Relaxed structures: Pnma LaCrO3(100) on Pnma LaRhO3(100)

1 cell of LaCrO3(100) on 1 of LaRhO3(100), with [001] along [001]; the film is strained by +1.8% and +0.0% in the plane and −0.6% along its normal. The learned potential PET-MAD placed the film on the substrate, for up to three pairs of terminations. DFT then relaxed up to 6 Å on each side of the interface, with the rest of the substrate held and the rest of the film rigid, and the same atoms of each slab alone.

The interface (14 Cr, 30 La, 90 O and 16 Rh atoms), relaxed in r2SCAN+rVV10:
150
Lattice="5.5137 0 0 0 7.8813 0 0 0 56" pbc="T T F"
O 4.577 0.152 7.45
O 4.574 3.784 7.452
La 5.465 5.908 8.092
O 2.372 1.965 8.262
Rh 2.915 0.082 8.5
Rh 2.913 3.846 8.501
O 3.226 5.907 8.543
La 5.485 1.969 8.604
O 1.098 4.309 9.536
O 1.102 7.502 9.539
O 3.773 0.321 10.27
O 3.771 3.627 10.273
La 2.617 5.912 10.928
O 0.523 1.97 11.019
Rh 0.001 0.001 11.245
Rh 0.002 3.937 11.245
O 4.974 5.91 11.4
La 2.795 1.972 11.663
O 1.662 4.318 12.436
O 1.657 7.504 12.441
O 4.436 0.39 12.999
O 4.436 3.55 12.999
La 0.083 5.911 13.797
O 2.22 1.97 14.014
Rh 2.757 0 14.145
Rh 2.757 3.941 14.145
O 3.294 5.911 14.275
La 5.431 1.97 14.492
O 1.078 4.331 15.29
O 1.078 7.491 15.29
O 3.834 0.39 15.859
O 3.834 3.55 15.859
La 2.674 5.911 16.658
O 0.537 1.97 16.874
Rh 0 0 17.005
Rh 0 3.941 17.005
O 4.977 5.911 17.136
La 2.84 1.97 17.352
O 1.679 4.331 18.151
O 1.679 7.491 18.151
O 4.436 0.39 18.72
O 4.436 3.55 18.72
La 0.083 5.911 19.518
O 2.22 1.97 19.735
Rh 2.757 0 19.865
Rh 2.757 3.941 19.865
O 3.294 5.911 19.996
La 5.431 1.97 20.213
O 1.078 4.331 21.011
O 1.078 7.491 21.011
O 3.834 0.39 21.58
O 3.834 3.55 21.58
La 2.674 5.911 22.379
O 0.537 1.97 22.595
Rh 0 0 22.726
Rh 0 3.941 22.726
O 4.977 5.911 22.856
La 2.84 1.97 23.073
O 1.679 4.331 23.872
O 1.679 7.491 23.872
O 4.44 0.388 24.441
O 4.44 3.553 24.441
La 0.085 5.912 25.242
O 2.222 1.971 25.478
Rh 2.76 3.951 25.583
Rh 2.761 7.872 25.583
O 3.296 5.911 25.771
La 5.432 1.972 25.933
O 1.092 4.341 26.735
O 1.094 7.481 26.737
O 3.832 0.378 27.283
O 3.831 3.565 27.284
La 2.651 5.911 28.17
O 0.491 1.972 28.379
Rh 5.496 3.959 28.423
Rh 5.497 7.865 28.423
O 4.981 5.912 28.63
La 2.815 1.971 28.715
O 1.605 4.28 29.636
O 1.606 7.545 29.636
O 4.34 0.331 30.07
O 4.339 3.613 30.07
La 0.025 5.913 31.05
O 2.396 1.972 31.208
Cr 2.754 3.962 31.223
Cr 2.754 7.863 31.224
O 3.121 5.913 31.316
La 5.497 1.972 31.393
O 1.208 4.212 32.403
O 1.208 7.614 32.403
O 3.959 3.674 32.75
O 3.958 0.271 32.751
La 2.728 5.913 33.822
O 0.344 1.972 33.915
Cr 5.506 3.951 33.938
Cr 5.506 7.875 33.938
O 5.156 5.913 33.991
La 2.778 1.973 34.06
O 1.53 4.215 35.136
O 1.531 7.612 35.135
O 4.289 0.275 35.456
O 4.288 3.67 35.454
La 0.021 5.913 36.542
O 2.386 1.972 36.611
Cr 2.752 0.003 36.653
Cr 2.753 3.943 36.653
O 3.118 5.914 36.695
La 5.484 1.973 36.764
O 1.221 4.211 37.858
O 1.217 7.616 37.856
O 3.974 0.27 38.169
O 3.977 3.674 38.165
O 0.361 1.973 39.33
La 2.728 5.913 39.26
Cr 5.51 0.002 39.371
Cr 5.509 3.943 39.372
O 5.143 5.913 39.412
La 2.777 1.973 39.482
O 1.528 4.212 40.576
O 1.53 7.614 40.576
O 4.289 0.269 40.886
O 4.284 3.676 40.884
O 2.386 1.972 42.048
La 0.021 5.913 41.979
Cr 2.752 0.003 42.09
Cr 2.753 3.943 42.09
O 3.118 5.914 42.132
La 5.484 1.973 42.2
O 1.221 4.211 43.295
O 1.217 7.616 43.293
O 3.994 0.284 43.624
O 3.997 3.66 43.622
La 2.749 5.914 44.654
Cr 5.508 3.954 44.848
Cr 5.508 7.874 44.847
O 0.333 1.973 44.87
O 5.161 5.913 44.852
La 2.838 1.973 44.992
O 1.595 4.211 45.901
O 1.594 7.612 45.901
O 4.316 0.227 46.481
O 4.314 3.719 46.482
O 2.574 1.97 47.474
Cr 2.631 4.027 47.487
La 0.079 5.916 47.492
Cr 2.63 7.803 47.487
O 3.168 5.914 47.637
La 0.185 1.974 47.705
O 1.062 4.031 48.538
O 1.06 7.795 48.538

The strained slab of Pnma LaCrO3(100) alone (14 Cr, 14 La and 42 O atoms), relaxed in r2SCAN+rVV10:
70
Lattice="5.5137 0 0 0 7.8813 0 0 0 32" pbc="T T F"
O 4.54 0.089 6.906
O 4.542 3.852 6.907
La 5.395 5.911 7.749
O 2.496 1.971 7.812
Cr 2.923 0.049 7.9
La 5.487 1.971 7.94
Cr 2.925 3.893 7.9
O 2.989 5.911 7.917
O 1.197 4.158 8.97
O 1.195 7.666 8.969
O 3.88 0.234 9.488
O 3.881 3.708 9.487
La 2.675 5.911 10.419
O 0.308 1.971 10.528
Cr 5.511 3.941 10.55
O 5.172 5.912 10.54
Cr 5.51 0.002 10.55
La 2.727 1.972 10.707
O 1.53 4.204 11.747
O 1.53 7.619 11.746
O 4.313 0.253 12.104
O 4.312 3.69 12.102
O 2.383 1.971 13.234
La 0.017 5.912 13.165
Cr 2.749 0.002 13.276
Cr 2.75 3.941 13.276
O 3.115 5.912 13.318
La 5.481 1.972 13.386
O 1.218 4.21 14.481
O 1.214 7.615 14.479
O 3.971 0.269 14.792
O 3.974 3.673 14.788
La 2.725 5.912 15.883
Cr 5.507 0.001 15.994
O 0.358 1.971 15.953
Cr 5.506 3.942 15.995
O 5.14 5.912 16.035
La 2.774 1.972 16.105
O 1.525 4.211 17.199
O 1.527 7.613 17.199
O 4.286 0.267 17.509
O 4.281 3.675 17.507
La 0.017 5.912 18.602
Cr 2.749 0.002 18.713
O 2.383 1.971 18.671
Cr 2.75 3.941 18.713
La 5.481 1.972 18.823
O 3.115 5.912 18.755
O 1.218 4.21 19.918
O 1.214 7.615 19.916
O 3.99 0.282 20.247
O 3.994 3.659 20.245
La 2.745 5.912 21.277
O 0.33 1.971 21.493
Cr 5.505 3.952 21.471
O 5.158 5.911 21.475
Cr 5.504 7.873 21.47
La 2.834 1.971 21.615
O 1.592 4.209 22.524
O 1.59 7.611 22.524
O 4.312 0.225 23.104
O 4.311 3.718 23.105
O 2.571 1.969 24.097
Cr 2.627 4.025 24.11
La 0.076 5.914 24.115
Cr 2.626 7.801 24.11
La 0.182 1.973 24.328
O 3.165 5.913 24.26
O 1.059 4.03 25.161
O 1.056 7.793 25.161

The interface (14 Cr, 30 La, 90 O and 16 Rh atoms), relaxed in r2SCAN+rVV10:
150
Lattice="5.5137 0 0 0 7.8813 0 0 0 56" pbc="T T F"
O 0.769 3.782 7.41
O 4.546 7.867 7.422
O 2.494 1.834 8.105
La 5.409 5.768 8.232
La 5.453 1.83 8.501
O 3.092 5.752 8.534
Rh 2.888 7.808 8.493
Rh 2.443 3.696 8.556
O 1.068 7.503 9.501
O 1.229 4.506 9.85
O 4.052 3.386 9.91
O 3.78 0.299 10.234
O 0.588 1.946 10.977
La 2.694 5.976 11.009
Rh 0.016 0.002 11.233
Rh 0.024 3.881 11.276
O 5.002 5.882 11.386
La 2.872 2.018 11.593
O 1.663 7.54 12.425
O 1.665 4.33 12.456
O 4.436 0.39 12.986
O 4.436 3.55 12.986
La 0.083 5.911 13.785
O 2.22 1.97 14.001
Rh 2.757 0 14.132
Rh 2.757 3.941 14.132
O 3.294 5.911 14.263
La 5.431 1.97 14.479
O 1.078 4.331 15.278
O 1.078 7.491 15.278
O 3.834 0.39 15.846
O 3.834 3.55 15.846
La 2.674 5.911 16.645
O 0.537 1.97 16.862
Rh 0 0 16.992
Rh 0 3.941 16.992
O 4.977 5.911 17.123
La 2.84 1.97 17.34
O 1.679 4.331 18.138
O 1.679 7.491 18.138
O 4.436 0.39 18.707
O 4.436 3.55 18.707
La 0.083 5.911 19.506
O 2.22 1.97 19.722
Rh 2.757 0 19.853
Rh 2.757 3.941 19.853
O 3.294 5.911 19.983
La 5.431 1.97 20.2
O 1.078 4.331 20.999
O 1.078 7.491 20.999
O 3.834 0.39 21.567
O 3.834 3.55 21.567
La 2.674 5.911 22.366
O 0.537 1.97 22.582
Rh 0 0 22.713
Rh 0 3.941 22.713
O 4.977 5.911 22.844
La 2.84 1.97 23.06
O 1.679 4.331 23.859
O 1.679 7.491 23.859
O 4.44 0.388 24.428
O 4.44 3.552 24.428
La 0.085 5.911 25.229
O 2.223 1.97 25.465
Rh 2.761 3.95 25.569
Rh 2.761 7.871 25.569
O 3.296 5.911 25.757
La 5.432 1.97 25.92
O 1.094 4.341 26.723
O 1.093 7.481 26.723
O 3.832 0.377 27.27
O 3.833 3.563 27.269
La 2.652 5.912 28.157
O 0.491 1.97 28.367
Rh 5.497 3.958 28.409
Rh 5.497 7.864 28.409
O 4.981 5.911 28.614
La 2.815 1.971 28.701
O 1.606 4.279 29.622
O 1.605 7.544 29.622
O 4.34 0.329 30.055
O 4.34 3.612 30.055
La 0.025 5.911 31.036
O 2.396 1.971 31.193
Cr 2.754 3.961 31.209
Cr 2.754 7.862 31.209
O 3.121 5.911 31.301
La 5.497 1.971 31.378
O 1.208 4.21 32.388
O 1.208 7.612 32.389
O 3.959 0.27 32.735
O 3.959 3.672 32.736
La 2.729 5.911 33.808
O 0.344 1.971 33.9
Cr 5.507 3.949 33.924
Cr 5.507 7.873 33.923
La 2.778 1.971 34.045
O 5.157 5.911 33.977
O 1.531 4.213 35.12
O 1.53 7.61 35.121
O 4.288 0.273 35.439
O 4.289 3.668 35.441
La 0.021 5.912 36.527
Cr 2.753 0.001 36.638
O 2.387 1.971 36.596
Cr 2.752 3.94 36.638
La 5.485 1.97 36.749
O 3.118 5.911 36.68
O 1.217 4.209 37.841
O 1.221 7.614 37.843
O 3.978 0.269 38.15
O 3.974 3.673 38.154
La 2.728 5.911 39.245
O 0.362 1.97 39.315
Cr 5.509 0 39.357
Cr 5.51 3.941 39.356
O 5.144 5.912 39.397
La 2.777 1.97 39.467
O 1.53 4.21 40.561
O 1.529 7.613 40.561
O 4.284 0.267 40.869
O 4.289 3.675 40.871
O 2.387 1.971 42.033
La 0.021 5.912 41.964
Cr 2.753 0.001 42.075
Cr 2.752 3.94 42.075
O 3.118 5.911 42.117
La 5.485 1.97 42.186
O 1.217 4.209 43.278
O 1.221 7.614 43.28
O 4.035 3.647 43.48
O 3.971 0.31 43.639
Cr 0.013 0.001 44.776
O 0.295 1.961 44.849
Cr 5.481 3.983 44.794
La 2.704 5.824 44.756
O 5.123 5.986 44.846
La 2.783 1.995 44.921
O 1.592 7.696 45.893
O 4.01 3.772 45.982
O 1.278 4.235 46.169
O 4.253 0.242 46.653
La 0.047 5.975 47.498
Cr 2.591 7.819 47.521
La 0.147 2.063 47.57
O 2.514 2.21 47.622
Cr 3.146 3.985 47.623
O 2.941 5.874 47.592
O 1.059 7.861 48.54
O 4.785 3.969 48.578

The strained slab of Pnma LaCrO3(100) alone (14 Cr, 14 La and 42 O atoms), relaxed in r2SCAN+rVV10:
70
Lattice="5.5137 0 0 0 7.8813 0 0 0 32" pbc="T T F"
O 4.572 0.003 6.91
O 0.943 3.932 6.872
O 2.567 1.893 7.837
La 5.472 5.813 7.841
La 0.06 1.877 7.868
Cr 2.57 3.869 7.851
O 2.966 5.838 7.861
Cr 2.958 7.834 7.89
O 1.19 7.633 8.933
O 4.281 3.687 9.005
O 1.607 4.058 9.413
O 3.87 0.149 9.51
O 0.33 1.933 10.523
Cr 0.026 3.894 10.539
La 2.755 5.891 10.502
O 5.221 5.873 10.524
Cr 0.021 7.858 10.541
La 2.775 1.998 10.599
O 1.568 7.612 11.718
O 4.149 3.675 11.909
O 1.384 4.22 11.905
O 4.348 0.225 12.11
O 2.383 1.972 13.222
La 0.017 5.912 13.153
Cr 2.75 0.001 13.264
Cr 2.749 3.941 13.264
O 3.115 5.912 13.306
La 5.481 1.971 13.375
O 1.214 4.209 14.467
O 1.218 7.614 14.469
O 3.974 0.27 14.776
O 3.971 3.674 14.78
O 0.358 1.971 15.942
La 2.725 5.912 15.871
Cr 5.506 0.001 15.983
Cr 5.507 3.942 15.982
O 5.14 5.912 16.023
La 2.774 1.971 16.093
O 1.527 4.211 17.187
O 1.525 7.613 17.187
O 4.281 0.268 17.495
O 4.286 3.675 17.498
La 0.017 5.912 18.59
Cr 2.75 0.001 18.701
O 2.383 1.972 18.659
Cr 2.749 3.941 18.701
O 3.115 5.912 18.744
La 5.481 1.971 18.812
O 1.214 4.209 19.904
O 1.218 7.614 19.906
O 4.032 3.648 20.106
O 3.968 0.311 20.265
Cr 0.009 0.002 21.402
Cr 5.477 3.984 21.42
La 2.701 5.825 21.382
O 0.292 1.962 21.476
La 2.779 1.996 21.547
O 5.119 5.987 21.472
O 1.589 7.697 22.519
O 4.006 3.773 22.609
O 1.275 4.236 22.795
O 4.249 0.242 23.279
La 0.044 5.976 24.125
Cr 2.588 7.82 24.148
La 0.144 2.063 24.196
O 2.511 2.21 24.248
Cr 3.143 3.986 24.249
O 2.938 5.875 24.218
O 4.781 3.97 25.204
O 1.056 7.862 25.167

The interface (14 Cr, 30 La, 90 O and 16 Rh atoms), relaxed in r2SCAN+rVV10:
150
Lattice="5.5137 0 0 0 7.8813 0 0 0 56" pbc="T T F"
O 4.577 0.152 7.422
O 4.574 3.784 7.424
La 5.465 5.908 8.064
O 2.372 1.965 8.235
Rh 2.915 0.082 8.472
Rh 2.913 3.846 8.473
O 3.226 5.907 8.515
La 5.485 1.969 8.576
O 1.098 4.309 9.508
O 1.102 7.502 9.511
O 3.773 0.321 10.242
O 3.771 3.627 10.245
La 2.617 5.912 10.9
O 0.523 1.97 10.991
Rh 0.001 0.001 11.217
Rh 0.002 3.937 11.217
O 4.974 5.91 11.372
La 2.795 1.972 11.635
O 1.662 4.318 12.408
O 1.657 7.504 12.413
O 4.436 0.39 12.971
O 4.436 3.55 12.971
La 0.083 5.911 13.769
O 2.22 1.97 13.986
Rh 2.757 0 14.117
Rh 2.757 3.941 14.117
O 3.294 5.911 14.247
La 5.431 1.97 14.464
O 1.078 4.331 15.262
O 1.078 7.491 15.262
O 3.834 0.39 15.831
O 3.834 3.55 15.831
La 2.674 5.911 16.63
O 0.537 1.97 16.846
Rh 0 0 16.977
Rh 0 3.941 16.977
O 4.977 5.911 17.108
La 2.84 1.97 17.324
O 1.679 4.331 18.123
O 1.679 7.491 18.123
O 4.436 0.39 18.691
O 4.436 3.55 18.691
La 0.083 5.911 19.49
O 2.22 1.97 19.707
Rh 2.757 0 19.837
Rh 2.757 3.941 19.837
O 3.294 5.911 19.968
La 5.431 1.97 20.185
O 1.078 4.331 20.983
O 1.078 7.491 20.983
O 3.834 0.39 21.552
O 3.834 3.55 21.552
La 2.674 5.911 22.351
O 0.537 1.97 22.567
Rh 0 0 22.698
Rh 0 3.941 22.698
O 4.977 5.911 22.828
La 2.84 1.97 23.045
O 1.679 4.331 23.844
O 1.679 7.491 23.844
O 4.44 0.388 24.413
O 4.44 3.552 24.413
La 0.086 5.911 25.214
O 2.223 1.97 25.45
Rh 2.761 3.951 25.555
Rh 2.761 7.872 25.555
O 3.296 5.911 25.743
La 5.432 1.971 25.904
O 1.093 4.342 26.708
O 1.093 7.481 26.708
O 3.832 0.377 27.255
O 3.832 3.564 27.255
La 2.652 5.911 28.142
O 0.492 1.971 28.35
Rh 5.498 3.958 28.395
Rh 5.498 7.865 28.395
O 4.982 5.911 28.602
La 2.816 1.971 28.688
O 1.607 4.278 29.608
O 1.608 7.545 29.608
O 4.342 0.329 30.043
O 4.341 3.612 30.043
La 0.026 5.912 31.022
O 2.398 1.971 31.181
Cr 2.756 3.961 31.196
Cr 2.756 7.863 31.196
O 3.122 5.912 31.288
La 5.498 1.971 31.366
O 1.209 4.211 32.375
O 1.208 7.613 32.375
O 3.959 0.269 32.724
O 3.959 3.673 32.723
La 2.73 5.912 33.794
O 0.345 1.972 33.887
Cr 5.508 3.95 33.911
Cr 5.508 7.874 33.911
La 2.779 1.971 34.033
O 5.159 5.912 33.965
O 1.532 4.214 35.108
O 1.534 7.611 35.107
O 4.292 0.274 35.429
O 4.291 3.67 35.427
La 0.022 5.912 36.515
Cr 2.754 0.002 36.626
O 2.389 1.972 36.583
Cr 2.755 3.942 36.625
La 5.487 1.972 36.736
O 3.12 5.913 36.668
O 1.223 4.21 37.831
O 1.219 7.615 37.829
O 3.976 0.27 38.142
O 3.979 3.673 38.138
La 2.73 5.913 39.233
Cr 5.512 0.002 39.343
O 0.363 1.972 39.303
Cr 5.511 3.942 39.344
O 5.146 5.912 39.385
La 2.779 1.972 39.455
O 1.531 4.211 40.549
O 1.532 7.614 40.548
O 4.291 0.268 40.859
O 4.286 3.675 40.856
O 2.389 1.972 42.02
La 0.022 5.912 41.952
Cr 2.754 0.002 42.062
Cr 2.755 3.942 42.062
O 3.12 5.913 42.105
La 5.487 1.972 42.173
O 1.223 4.21 43.267
O 1.219 7.615 43.266
O 4.037 0.295 43.467
O 3.973 3.632 43.627
La 2.706 5.999 44.744
O 0.297 1.981 44.837
Cr 0.015 3.942 44.763
O 5.124 5.838 44.833
Cr 5.482 7.841 44.781
La 2.784 1.948 44.909
O 1.594 4.128 45.88
O 4.011 0.17 45.97
O 1.28 7.588 46.156
O 4.254 3.701 46.641
Cr 2.593 4.005 47.509
La 0.049 5.848 47.486
O 2.516 1.733 47.609
La 0.149 1.88 47.557
O 2.943 5.95 47.579
Cr 3.148 7.839 47.611
O 1.061 3.963 48.528
O 4.786 7.855 48.566
